Relaxed crystal structures

Ag2La2Ti3O10 (I4/mmm), relaxed in r2SCAN:
{"group": "I4/mmm", "cell": {"a": 3.837, "c": 28.821}, "sites": [["Ag", "4e", 0, 0, 0.2869], ["La", "4e", 0, 0, 0.4253], ["Ti", "2a", 0, 0, 0], ["Ti", "4e", 0, 0, 0.1474], ["O", "4c", 0, 0.5, 0], ["O", "4e", 0, 0, 0.067], ["O", "4e", 0, 0, 0.2081], ["O", "8g", 0, 0.5, 0.1322]]}

LaTiSbO6 (C2), relaxed in r2SCAN:
{"group": "C2", "cell": {"a": 11.346, "b": 8.913, "c": 5.276, "beta": 115.49}, "sites": [["La", "2a", 0, 0.197, 0], ["La", "2b", 0, 0.7842, 0.5], ["Ti", "4c", 0.2646, 0.0706, 0.796], ["Sb", "4c", 0.2593, 0.9065, 0.2894], ["O", "4c", 0.1441, 0.2417, 0.7755], ["O", "4c", 0.1446, 0.7323, 0.2775], ["O", "4c", 0.1425, 0.0343, 0.3882], ["O", "4c", 0.1422, 0.9449, 0.8857], ["O", "4c", 0.1422, 0.4115, 0.2957], ["O", "4c", 0.1412, 0.5664, 0.7979]]}

LaTiTaO6 (Cc), relaxed in r2SCAN:
{"group": "Cc", "cell": {"a": 5.267, "b": 15.034, "c": 5.816, "beta": 90.85}, "sites": [["La", "4a", 0.74, 0.7499, 0.25], ["Ti", "4a", 0.3047, 0.9167, 0.317], ["Ta", "4a", 0.8067, 0.9238, 0.678], ["O", "4a", 0.3862, 0.8397, 0.1046], ["O", "4a", 0.8863, 0.8394, 0.8965], ["O", "4a", 0.0235, 0.8512, 0.445], ["O", "4a", 0.5226, 0.8496, 0.5548], ["O", "4a", 0.1217, 0.0056, 0.1562], ["O", "4a", 0.6315, 0.0089, 0.8658]]}

LaTiTaO6 (C2), relaxed in r2SCAN:
{"group": "C2", "cell": {"a": 15.038, "b": 5.277, "c": 5.832, "beta": 88.11}, "sites": [["La", "2a", 0, 0.7465, 0], ["La", "2b", 0, 0.24, 0.5], ["Ti", "4c", 0.1675, 0.3163, 0.0526], ["Ta", "4c", 0.1724, 0.8006, 0.413], ["O", "4c", 0.0902, 0.3911, 0.8468], ["O", "4c", 0.0877, 0.8849, 0.6379], ["O", "4c", 0.104, 0.0291, 0.1884], ["O", "4c", 0.0969, 0.525, 0.2958], ["O", "4c", 0.2598, 0.1405, 0.8929], ["O", "4c", 0.2533, 0.613, 0.5964]]}

LaTiNbO6 (C2), relaxed in r2SCAN:
{"group": "C2", "cell": {"a": 15.009, "b": 5.276, "c": 5.835, "beta": 88.54}, "sites": [["La", "2a", 0, 0.7465, 0], ["La", "2b", 0, 0.2444, 0.5], ["Ti", "4c", 0.1685, 0.3156, 0.053], ["Nb", "4c", 0.1717, 0.8021, 0.4169], ["O", "4c", 0.0906, 0.3931, 0.8458], ["O", "4c", 0.088, 0.8862, 0.6382], ["O", "4c", 0.1027, 0.032, 0.1891], ["O", "4c", 0.0969, 0.528, 0.2961], ["O", "4c", 0.259, 0.1369, 0.8943], ["O", "4c", 0.2545, 0.6197, 0.5981]]}
